Relaxed structures from a DFT study of RuCp2 adsorbed on Ir(111), with a quarter layer of O in fcc hollows (2×2)

They can include metastable forms and reference structures, such as a clean host or a free molecule. Learned potentials proposed many of the starting structures, and made any amorphous part.

A slab (C10H10Ir64O4Ru), relaxed in r2SCAN+rVV10 with the first 32 atoms held:
89
Lattice="10.8437 0 0 -5.4218 9.3909 0 0 0 29" pbc="T T F"
Ir 0 1.565 5
Ir 2.711 1.565 5
Ir 5.422 1.565 5
Ir 8.133 1.565 5
Ir -1.355 3.913 5
Ir 1.355 3.913 5
Ir 4.066 3.913 5
Ir 6.777 3.913 5
Ir -2.711 6.261 5
Ir 0 6.261 5
Ir 2.711 6.261 5
Ir 5.422 6.261 5
Ir -4.066 8.608 5
Ir -1.355 8.608 5
Ir 1.355 8.608 5
Ir 4.066 8.608 5
Ir 1.355 0.783 7.213
Ir 4.066 0.783 7.213
Ir 6.777 0.783 7.213
Ir 9.488 0.783 7.213
Ir 0 3.13 7.213
Ir 2.711 3.13 7.213
Ir 5.422 3.13 7.213
Ir 8.133 3.13 7.213
Ir -1.355 5.478 7.213
Ir 1.355 5.478 7.213
Ir 4.066 5.478 7.213
Ir 6.777 5.478 7.213
Ir -2.711 7.826 7.213
Ir 0 7.826 7.213
Ir 2.711 7.826 7.213
Ir 5.422 7.826 7.213
Ir -1.352 2.349 9.382
Ir 1.364 2.348 9.402
Ir 6.776 2.348 9.402
Ir 4.069 2.358 9.399
Ir -2.707 4.69 9.38
Ir 0.003 4.69 9.383
Ir 2.723 4.688 9.394
Ir 5.415 4.688 9.404
Ir -4.064 7.044 9.382
Ir -1.351 7.041 9.401
Ir 1.362 7.043 9.382
Ir 4.071 7.036 9.4
Ir -5.414 9.387 9.379
Ir -2.711 9.387 9.381
Ir 0.007 9.389 9.377
Ir 2.712 9.388 9.383
Ir 0.044 1.59 11.626
Ir 2.655 1.587 11.618
Ir 5.477 1.58 11.61
Ir 8.085 1.593 11.635
Ir 1.345 3.846 11.625
Ir -1.351 3.912 11.56
Ir 6.795 3.854 11.622
Ir -2.658 6.29 11.635
Ir -0.061 6.295 11.633
Ir 2.758 6.305 11.611
Ir 5.375 6.304 11.621
Ir -1.355 8.544 11.632
Ir -4.063 8.61 11.563
Ir 1.356 8.607 11.558
Ir 4.068 8.555 11.631
Ir 4.08 3.917 11.704
O 1.346 5.481 12.846
O 4.063 0.773 12.855
O 9.488 0.781 12.863
O 6.778 5.482 12.853
H 3.08 3.32 13.753
C 4.184 3.98 13.801
H 1.263 1.349 14.334
H 5.432 2.176 14.37
H 3.2 5.945 14.352
C 5.022 3.13 14.664
C 3.838 5.128 14.653
H 0.227 3.756 14.948
C 1.408 1.876 15.268
C 0.866 3.164 15.588
Ru 3.043 3.321 15.55
C 5.178 3.748 15.923
C 4.45 4.977 15.917
H 2.761 0.512 16.397
C 2.205 1.436 16.356
H 4.367 5.67 16.74
H 5.741 3.349 16.753
C 1.33 3.514 16.89
C 2.166 2.451 17.359
H 1.103 4.425 17.42
H 2.685 2.426 18.305

A slab (C10H10Ir64O4Ru), relaxed in r2SCAN+rVV10 with the first 32 atoms held:
89
Lattice="10.8437 0 0 -5.4218 9.3909 0 0 0 29" pbc="T T F"
Ir 0 1.565 5
Ir 2.711 1.565 5
Ir 5.422 1.565 5
Ir 8.133 1.565 5
Ir -1.355 3.913 5
Ir 1.355 3.913 5
Ir 4.066 3.913 5
Ir 6.777 3.913 5
Ir -2.711 6.261 5
Ir 0 6.261 5
Ir 2.711 6.261 5
Ir 5.422 6.261 5
Ir -4.066 8.608 5
Ir -1.355 8.608 5
Ir 1.355 8.608 5
Ir 4.066 8.608 5
Ir 1.355 0.783 7.213
Ir 4.066 0.783 7.213
Ir 6.777 0.783 7.213
Ir 9.488 0.783 7.213
Ir 0 3.13 7.213
Ir 2.711 3.13 7.213
Ir 5.422 3.13 7.213
Ir 8.133 3.13 7.213
Ir -1.355 5.478 7.213
Ir 1.355 5.478 7.213
Ir 4.066 5.478 7.213
Ir 6.777 5.478 7.213
Ir -2.711 7.826 7.213
Ir 0 7.826 7.213
Ir 2.711 7.826 7.213
Ir 5.422 7.826 7.213
Ir -1.352 2.349 9.382
Ir 1.363 2.348 9.401
Ir 6.775 2.349 9.403
Ir 4.07 2.358 9.4
Ir -2.706 4.691 9.378
Ir 0.004 4.689 9.385
Ir 2.723 4.688 9.398
Ir 5.415 4.688 9.4
Ir -4.064 7.044 9.38
Ir -1.351 7.041 9.401
Ir 1.362 7.043 9.384
Ir 4.07 7.037 9.4
Ir -5.415 9.387 9.38
Ir -2.711 9.388 9.381
Ir 0.007 9.389 9.378
Ir 2.711 9.388 9.382
Ir 0.046 1.591 11.631
Ir 2.654 1.584 11.609
Ir 5.476 1.586 11.62
Ir 8.087 1.593 11.63
Ir 1.339 3.847 11.626
Ir -1.357 3.912 11.56
Ir 6.787 3.854 11.622
Ir -2.654 6.292 11.632
Ir -0.056 6.293 11.636
Ir 2.759 6.309 11.623
Ir 5.378 6.301 11.607
Ir -1.353 8.543 11.632
Ir -4.063 8.607 11.561
Ir 1.355 8.611 11.559
Ir 4.067 8.556 11.631
Ir 4.056 3.918 11.705
O 1.353 5.479 12.847
O 4.067 0.772 12.853
O 9.489 0.781 12.863
O 6.785 5.485 12.853
H 5.078 3.377 13.754
C 3.946 3.989 13.802
H 4.841 6.001 14.334
H 6.939 1.435 14.372
H 2.785 2.134 14.388
C 4.244 5.158 14.644
C 3.15 3.108 14.673
H 7.907 3.898 14.872
C 6.795 1.993 15.288
C 7.304 3.31 15.548
Ru 5.122 3.396 15.552
C 2.97 3.729 15.928
C 3.642 4.989 15.911
C 6.037 1.572 16.411
H 5.512 0.634 16.501
H 3.696 5.69 16.729
H 2.429 3.31 16.762
C 6.858 3.694 16.846
H 7.067 4.632 17.336
C 6.066 2.626 17.374
H 5.567 2.621 18.331

A slab (C10H10Ir64O4Ru), relaxed in r2SCAN+rVV10 with the first 32 atoms held:
89
Lattice="10.8437 0 0 -5.4218 9.3909 0 0 0 29" pbc="T T F"
Ir 0 1.565 5
Ir 2.711 1.565 5
Ir 5.422 1.565 5
Ir 8.133 1.565 5
Ir -1.355 3.913 5
Ir 1.355 3.913 5
Ir 4.066 3.913 5
Ir 6.777 3.913 5
Ir -2.711 6.261 5
Ir 0 6.261 5
Ir 2.711 6.261 5
Ir 5.422 6.261 5
Ir -4.066 8.608 5
Ir -1.355 8.608 5
Ir 1.355 8.608 5
Ir 4.066 8.608 5
Ir 1.355 0.783 7.213
Ir 4.066 0.783 7.213
Ir 6.777 0.783 7.213
Ir 9.488 0.783 7.213
Ir 0 3.13 7.213
Ir 2.711 3.13 7.213
Ir 5.422 3.13 7.213
Ir 8.133 3.13 7.213
Ir -1.355 5.478 7.213
Ir 1.355 5.478 7.213
Ir 4.066 5.478 7.213
Ir 6.777 5.478 7.213
Ir -2.711 7.826 7.213
Ir 0 7.826 7.213
Ir 2.711 7.826 7.213
Ir 5.422 7.826 7.213
Ir 1.354 2.349 9.402
Ir 4.07 2.349 9.382
Ir 6.786 2.348 9.402
Ir -1.353 2.358 9.4
Ir -2.699 4.688 9.393
Ir -0.007 4.688 9.405
Ir 2.714 4.69 9.379
Ir 5.424 4.69 9.382
Ir -4.06 7.043 9.382
Ir -1.351 7.036 9.401
Ir 1.358 7.044 9.383
Ir 4.07 7.04 9.401
Ir -5.416 9.389 9.378
Ir -2.71 9.388 9.383
Ir 0.007 9.386 9.378
Ir 2.711 9.387 9.381
Ir 0.055 1.581 11.61
Ir 2.662 1.593 11.635
Ir 5.466 1.589 11.625
Ir 8.074 1.588 11.622
Ir 6.766 3.849 11.621
Ir 1.371 3.854 11.622
Ir 4.07 3.912 11.56
Ir -2.665 6.305 11.612
Ir -0.047 6.305 11.622
Ir 2.764 6.29 11.635
Ir 5.362 6.294 11.633
Ir 4.066 8.543 11.632
Ir -4.067 8.607 11.558
Ir -1.354 8.556 11.631
Ir 1.358 8.61 11.563
Ir -1.344 3.919 11.705
O 6.768 5.481 12.848
O 4.066 0.782 12.863
O 9.484 0.772 12.853
O 1.356 5.482 12.853
H 8.479 3.345 13.754
C -1.249 3.983 13.803
H 5.896 2.641 14.317
H -0.017 2.163 14.354
H -2.211 5.955 14.371
C -0.418 3.119 14.656
C -1.58 5.131 14.665
H 7.513 0.609 15.021
C 6.415 2.549 15.262
C 7.286 1.472 15.63
Ru 8.461 3.312 15.553
C -0.251 3.727 15.919
C -0.965 4.964 15.924
C 6.39 3.496 16.318
H 5.84 4.424 16.32
H 0.312 3.316 16.744
H -1.039 5.651 16.754
C 7.795 1.758 16.931
C 7.25 3.014 17.352
H 8.481 1.144 17.493
H 7.459 3.513 18.285

A slab (C10H10Ir64O4Ru), relaxed in r2SCAN+rVV10 with the first 32 atoms held:
89
Lattice="10.8437 0 0 -5.4218 9.3909 0 0 0 29" pbc="T T F"
Ir 0 1.565 5
Ir 2.711 1.565 5
Ir 5.422 1.565 5
Ir 8.133 1.565 5
Ir -1.355 3.913 5
Ir 1.355 3.913 5
Ir 4.066 3.913 5
Ir 6.777 3.913 5
Ir -2.711 6.261 5
Ir 0 6.261 5
Ir 2.711 6.261 5
Ir 5.422 6.261 5
Ir -4.066 8.608 5
Ir -1.355 8.608 5
Ir 1.355 8.608 5
Ir 4.066 8.608 5
Ir 1.355 0.783 7.213
Ir 4.066 0.783 7.213
Ir 6.777 0.783 7.213
Ir 9.488 0.783 7.213
Ir 0 3.13 7.213
Ir 2.711 3.13 7.213
Ir 5.422 3.13 7.213
Ir 8.133 3.13 7.213
Ir -1.355 5.478 7.213
Ir 1.355 5.478 7.213
Ir 4.066 5.478 7.213
Ir 6.777 5.478 7.213
Ir -2.711 7.826 7.213
Ir 0 7.826 7.213
Ir 2.711 7.826 7.213
Ir 5.422 7.826 7.213
Ir 1.354 2.348 9.402
Ir 4.07 2.349 9.382
Ir 6.786 2.348 9.402
Ir -1.352 2.358 9.399
Ir -2.699 4.688 9.394
Ir -0.007 4.688 9.404
Ir 2.715 4.69 9.38
Ir 5.425 4.69 9.383
Ir -4.06 7.043 9.382
Ir -1.351 7.036 9.4
Ir 1.358 7.044 9.382
Ir 4.071 7.041 9.401
Ir -5.415 9.389 9.377
Ir -2.71 9.388 9.383
Ir 0.008 9.387 9.379
Ir 2.711 9.387 9.381
Ir 0.056 1.58 11.61
Ir 2.664 1.593 11.635
Ir 5.467 1.591 11.627
Ir 8.077 1.588 11.618
Ir 6.767 3.847 11.626
Ir 1.374 3.854 11.622
Ir 4.071 3.912 11.56
Ir -2.663 6.305 11.611
Ir -0.046 6.305 11.621
Ir 2.765 6.291 11.635
Ir 5.362 6.295 11.633
Ir 4.067 8.544 11.632
Ir -4.066 8.607 11.558
Ir -1.353 8.555 11.631
Ir 1.359 8.61 11.563
Ir -1.34 3.917 11.703
O 6.769 5.481 12.847
O 4.067 0.781 12.863
O 9.485 0.774 12.855
O 1.357 5.482 12.852
H 8.508 3.331 13.755
C -1.231 3.984 13.8
H -2.204 5.956 14.348
H 6.69 1.361 14.356
H 0.011 2.177 14.37
C -1.568 5.138 14.649
C -0.393 3.134 14.662
H 5.662 3.777 14.953
C 6.838 1.895 15.286
C 6.299 3.188 15.597
Ru 8.476 3.338 15.556
C -0.228 3.757 15.918
C -0.95 4.989 15.91
H 8.188 0.537 16.425
C 7.635 1.461 16.377
H 0.337 3.358 16.746
H -1.026 5.685 16.732
C 6.765 3.545 16.896
C 7.599 2.484 17.373
H 6.541 4.462 17.42
H 8.119 2.464 18.318

A slab (C10H10Ir64O4Ru), relaxed in rev-vdW-DF2 with the first 32 atoms held:
89
Lattice="10.9141 0 0 -5.4571 9.4519 0 0 0 29.1885" pbc="T T F"
Ir 0 1.575 5.033
Ir 2.729 1.575 5.033
Ir 5.457 1.575 5.033
Ir 8.186 1.575 5.033
Ir -1.364 3.938 5.033
Ir 1.364 3.938 5.033
Ir 4.092 3.938 5.033
Ir 6.821 3.938 5.033
Ir -2.729 6.302 5.033
Ir 0 6.302 5.033
Ir 2.729 6.302 5.033
Ir 5.457 6.302 5.033
Ir -4.092 8.664 5.033
Ir -1.364 8.664 5.033
Ir 1.364 8.664 5.033
Ir 4.092 8.664 5.033
Ir 1.364 0.788 7.26
Ir 4.092 0.788 7.26
Ir 6.821 0.788 7.26
Ir 9.55 0.788 7.26
Ir 0 3.15 7.26
Ir 2.729 3.15 7.26
Ir 5.457 3.15 7.26
Ir 8.186 3.15 7.26
Ir -1.364 5.514 7.26
Ir 1.364 5.514 7.26
Ir 4.092 5.514 7.26
Ir 6.821 5.514 7.26
Ir -2.729 7.877 7.26
Ir 0 7.877 7.26
Ir 2.729 7.877 7.26
Ir 5.457 7.877 7.26
Ir -1.363 2.364 9.444
Ir -2.725 4.722 9.439
Ir 0.004 4.721 9.446
Ir -4.091 7.09 9.442
Ir 1.371 7.088 9.446
Ir -5.452 9.449 9.442
Ir -2.728 9.45 9.441
Ir 2.729 9.45 9.443
Ir 0.005 9.451 9.439
Ir 1.371 2.363 9.468
Ir 4.095 2.374 9.462
Ir 6.819 2.364 9.47
Ir 2.741 4.719 9.461
Ir 5.449 4.718 9.461
Ir -1.36 7.086 9.468
Ir 4.096 7.083 9.468
Ir -1.367 3.938 11.634
Ir -4.09 8.663 11.636
Ir 1.364 8.667 11.634
Ir 0.042 1.599 11.704
Ir 2.676 1.589 11.679
Ir 5.509 1.593 11.694
Ir 8.143 1.599 11.705
Ir 1.346 3.88 11.696
Ir 6.831 3.885 11.693
Ir -2.676 6.33 11.704
Ir -0.051 6.331 11.71
Ir 2.771 6.347 11.698
Ir 5.418 6.34 11.68
Ir -1.363 8.604 11.704
Ir 4.093 8.616 11.704
Ir 4.082 3.945 11.779
O 4.093 0.776 12.946
O 1.361 5.516 12.943
O 6.832 5.519 12.946
O 9.551 0.787 12.956
H 5.072 3.344 13.825
C 3.975 4.001 13.894
H 2.696 2.195 14.433
H 4.974 5.963 14.471
H 7.776 2.937 14.57
C 3.116 3.15 14.741
C 4.32 5.145 14.76
H 6.222 0.737 14.867
C 7.183 2.695 15.452
C 6.352 1.526 15.605
Ru 5.081 3.308 15.663
C 2.943 3.766 16.005
C 3.683 4.993 16.017
C 7.067 3.485 16.631
H 2.355 3.366 16.828
H 7.562 4.436 16.811
C 5.727 1.602 16.887
H 3.757 5.687 16.851
H 5.035 0.875 17.304
C 6.159 2.818 17.516
H 5.845 3.174 18.494

A slab (C10H10Ir64O4Ru), relaxed in vdW-DF2 with the first 32 atoms held:
89
Lattice="11.2731 0 0 -5.6365 9.7628 0 0 0 30.1484" pbc="T T F"
Ir 0 1.627 5.198
Ir 2.818 1.627 5.198
Ir 5.637 1.627 5.198
Ir 8.455 1.627 5.198
Ir -1.409 4.068 5.198
Ir 1.409 4.068 5.198
Ir 4.227 4.068 5.198
Ir 7.045 4.068 5.198
Ir -2.818 6.509 5.198
Ir 0 6.509 5.198
Ir 2.818 6.509 5.198
Ir 5.637 6.509 5.198
Ir -4.227 8.949 5.198
Ir -1.409 8.949 5.198
Ir 1.409 8.949 5.198
Ir 4.227 8.949 5.198
Ir 1.409 0.814 7.499
Ir 4.227 0.814 7.499
Ir 7.045 0.814 7.499
Ir 9.864 0.814 7.499
Ir 0 3.254 7.499
Ir 2.818 3.254 7.499
Ir 5.637 3.254 7.499
Ir 8.455 3.254 7.499
Ir -1.409 5.695 7.499
Ir 1.409 5.695 7.499
Ir 4.227 5.695 7.499
Ir 7.045 5.695 7.499
Ir -2.818 8.136 7.499
Ir 0 8.136 7.499
Ir 2.818 8.136 7.499
Ir 5.637 8.136 7.499
Ir -1.407 2.441 9.746
Ir 4.229 2.441 9.746
Ir -2.811 4.877 9.741
Ir 0.002 4.88 9.747
Ir 2.825 4.878 9.741
Ir 5.637 4.88 9.746
Ir -4.225 7.323 9.746
Ir 1.411 7.322 9.747
Ir -5.629 9.758 9.742
Ir -2.818 9.761 9.747
Ir 0.007 9.758 9.741
Ir 2.819 9.76 9.746
Ir 1.409 2.441 9.772
Ir 7.046 2.44 9.766
Ir -1.409 7.322 9.771
Ir 4.228 7.322 9.771
Ir -1.407 4.066 12.005
Ir 4.229 4.066 12.005
Ir -4.226 8.948 12.007
Ir 1.411 8.948 12.007
Ir 0.091 1.681 12.115
Ir 2.716 1.685 12.116
Ir 5.729 1.679 12.106
Ir 8.354 1.683 12.106
Ir 1.408 3.96 12.115
Ir 7.045 3.96 12.105
Ir -2.727 6.564 12.112
Ir -0.101 6.566 12.116
Ir 2.911 6.563 12.114
Ir 5.536 6.569 12.113
Ir -1.409 8.842 12.113
Ir 4.226 8.844 12.114
O 4.227 0.815 13.254
O 9.858 0.816 13.258
O 1.407 5.696 13.25
O 7.042 5.696 13.252
H 5.081 4.462 14.819
H -2.333 4.512 14.912
H 8.937 1.835 15.318
H 4.993 1.811 15.359
C 5.072 4.012 15.8
C 8.913 4.013 15.869
C 5.038 2.607 16.086
C 8.899 2.594 16.084
Ru 6.971 3.473 16.912
C 5.096 4.724 17.045
C -2.393 4.659 17.149
H 5.112 5.796 17.159
H -2.38 5.724 17.318
C 5.044 2.449 17.512
C 8.852 2.363 17.499
H 8.835 1.399 17.981
H 5.009 1.511 18.044
C 5.08 3.756 18.107
C 8.842 3.639 18.159
H 8.825 3.802 19.224
H 5.079 3.973 19.163
